Relaxed surfaces of TiO2 (Pbcn)

Miller indices refer to the conventional cell with roughly a = 4.5 Å, b = 5.5 Å, c = 4.9 Å. A slab's termination, or an adsorbate's site, needn't be the most stable one. Unless it was free, the lattice is the bulk crystal's, which may come from another functional.

A (010) slab with H2O added as an adsorbate (2 H, 33 O and 16 Ti atoms), relaxed in r2SCAN+U with the first 16 atoms held:
51
Lattice="4.5494 4.9112 0 -4.5494 4.9112 0 0 0 24.4235" pbc="T T F"
O -1.127 2.646 6.058
O -3.434 4.729 6.058
O 1.116 4.729 6.058
O -1.128 7.557 6.058
Ti -0.006 1.232 6.628
Ti -0.006 6.144 6.628
Ti -2.281 3.688 7.094
Ti 2.268 3.688 7.094
O 1.218 2.129 7.604
O -1.229 5.246 7.603
O 3.32 5.245 7.604
O 1.218 7.04 7.603
O -1.225 2.827 8.828
O -3.335 4.547 8.827
O 1.214 4.547 8.828
O -1.225 7.738 8.828
Ti -2.281 6.144 9.217
Ti 2.269 6.141 9.216
Ti -0.009 3.689 9.958
Ti -0.005 8.597 9.958
O 1.038 2.073 10.333
O -1.05 5.304 10.334
O 3.503 5.303 10.326
O 1.037 6.98 10.33
O -1.053 2.857 11.592
O -3.511 4.529 11.598
O 1.037 4.521 11.591
O -1.047 7.752 11.587
Ti -0.008 1.24 11.956
Ti -0.001 6.139 11.963
Ti -2.293 3.688 12.72
Ti 2.278 3.683 12.706
O 1.225 2.074 13.108
O -1.237 5.294 13.113
O 3.327 5.281 13.059
O 1.224 6.997 13.07
O -1.197 2.805 14.296
O 1.228 4.571 14.299
O -1.207 7.703 14.326
O -3.333 4.557 14.398
Ti -2.298 6.101 14.792
Ti 2.299 6.141 14.789
Ti 0.008 3.692 15.285
Ti -0.057 8.542 15.417
O 3.442 5.153 15.834
O 1.198 7.13 15.843
O 1.159 2.308 15.899
O -1.092 5.122 15.885
H -1.922 7.701 17.066
H -0.68 6.776 17.178
O -0.951 7.712 17.201

A (010) slab with NH3 added as an adsorbate (3 H, 1 N, 32 O and 16 Ti atoms), relaxed in r2SCAN+U with the first 16 atoms held:
52
Lattice="4.5494 4.9112 0 -4.5494 4.9112 0 0 0 24.4235" pbc="T T F"
O -1.127 2.646 6.058
O -3.434 4.729 6.058
O 1.116 4.729 6.058
O -1.128 7.557 6.058
Ti -0.006 1.232 6.628
Ti -0.006 6.144 6.628
Ti -2.281 3.688 7.094
Ti 2.268 3.688 7.094
O 1.218 2.129 7.604
O -1.229 5.246 7.603
O 3.32 5.245 7.604
O 1.218 7.04 7.603
O -1.225 2.827 8.828
O -3.335 4.547 8.827
O 1.214 4.547 8.828
O -1.225 7.738 8.828
Ti -2.283 6.137 9.218
Ti 2.273 6.156 9.219
Ti 0.011 3.694 9.962
Ti -0.014 8.598 9.966
O 1.032 2.065 10.336
O -1.043 5.302 10.325
O 1.038 6.997 10.327
O 3.489 5.301 10.353
O -1.095 2.827 11.57
O -3.483 4.554 11.586
O 1.077 4.554 11.561
O -1.077 7.74 11.59
Ti -0.004 6.16 11.948
Ti -0.004 1.201 11.959
Ti 2.203 3.629 12.734
Ti -2.197 3.754 12.693
O -1.121 5.238 13.042
O 1.025 2.216 13.059
O 1.15 7.123 13.137
O 3.547 5.044 13.226
O 1.222 4.751 14.258
O -1.361 2.878 14.353
O -1.472 7.663 14.439
O -3.229 4.906 14.484
Ti 1.9 6.492 14.882
Ti -0.347 9.067 14.944
Ti -0.024 3.839 15.21
Ti -2.36 6.217 15.388
O 0.845 7.566 15.808
O 3.26 5.34 15.879
O -0.896 5.22 16.036
O 0.982 2.629 16.093
H -3.025 4.33 17.347
N -3.133 5.341 17.34
H 0.442 0.688 17.462
H -2.586 5.733 18.096

A (010) slab with NH3 added as an adsorbate (3 H, 1 N, 32 O and 16 Ti atoms), relaxed in r2SCAN+U with the first 16 atoms held:
52
Lattice="4.5494 4.9112 0 -4.5494 4.9112 0 0 0 24.4235" pbc="T T F"
O -1.127 2.646 6.058
O -3.434 4.729 6.058
O 1.116 4.729 6.058
O -1.128 7.557 6.058
Ti -0.006 1.232 6.628
Ti -0.006 6.144 6.628
Ti -2.281 3.688 7.094
Ti 2.268 3.688 7.094
O 1.218 2.129 7.604
O -1.229 5.246 7.603
O 3.32 5.245 7.604
O 1.218 7.04 7.603
O -1.225 2.827 8.828
O -3.335 4.547 8.827
O 1.214 4.547 8.828
O -1.225 7.738 8.828
Ti -2.279 6.146 9.216
Ti 2.268 6.142 9.217
Ti -0.007 3.688 9.959
Ti -0.001 8.599 9.957
O 1.035 2.071 10.326
O -1.048 5.305 10.329
O 3.499 5.301 10.333
O 1.038 6.982 10.334
O -1.05 2.842 11.595
O -3.508 4.516 11.588
O 1.034 4.533 11.592
O -1.052 7.766 11.592
Ti -0.005 1.221 11.956
Ti -0.011 6.146 11.962
Ti -2.27 3.682 12.718
Ti 2.264 3.694 12.707
O 1.208 2.097 13.059
O -1.234 5.285 13.067
O 3.312 5.298 13.109
O 1.22 6.99 13.114
O -3.365 4.571 14.279
O -1.247 7.717 14.301
O -1.234 2.817 14.393
O 1.199 4.592 14.354
Ti -2.326 6.151 14.779
Ti 2.279 6.19 14.811
Ti -0.021 8.601 15.273
Ti 0.025 3.757 15.411
O 1.077 2.194 15.827
O -1.224 5.154 15.844
O 3.393 5.081 15.902
O 1.086 7.187 15.889
H 1.861 4.539 17.191
N 0.866 4.386 17.368
H 0.449 5.262 17.66
H 0.771 3.685 18.091

A (010) slab (32 O and 16 Ti atoms), relaxed in r2SCAN+U with the first 16 atoms held:
48
Lattice="4.5494 4.9112 0 -4.5494 4.9112 0 0 0 24.4235" pbc="T T F"
O -1.127 2.646 6.058
O -3.434 4.729 6.058
O 1.116 4.729 6.058
O -1.128 7.557 6.058
Ti -0.006 1.232 6.628
Ti -0.006 6.144 6.628
Ti -2.281 3.688 7.094
Ti 2.268 3.688 7.094
O 1.218 2.129 7.604
O -1.229 5.246 7.603
O 3.32 5.245 7.604
O 1.218 7.04 7.603
O -1.225 2.827 8.828
O -3.335 4.547 8.827
O 1.214 4.547 8.828
O -1.225 7.738 8.828
Ti -2.28 6.143 9.218
Ti 2.269 6.143 9.218
Ti -0.006 3.687 9.956
Ti -0.005 8.599 9.956
O 1.038 2.072 10.332
O -1.05 5.302 10.332
O 3.5 5.302 10.333
O 1.038 6.983 10.332
O -1.05 2.847 11.59
O -3.511 4.527 11.59
O 1.038 4.528 11.59
O -1.05 7.758 11.59
Ti -0.006 1.232 11.966
Ti -0.006 6.143 11.966
Ti -2.28 3.688 12.704
Ti 2.269 3.687 12.704
O 1.214 2.092 13.095
O -1.225 5.283 13.095
O 3.325 5.283 13.094
O 1.214 7.003 13.095
O -1.229 2.79 14.319
O -3.332 4.586 14.319
O 1.217 4.586 14.32
O -1.229 7.701 14.319
Ti -2.281 6.144 14.829
Ti 2.268 6.144 14.828
Ti -0.007 3.688 15.295
Ti -0.006 8.599 15.294
O 1.116 2.274 15.865
O -1.128 5.101 15.865
O 3.422 5.101 15.865
O 1.116 7.185 15.865
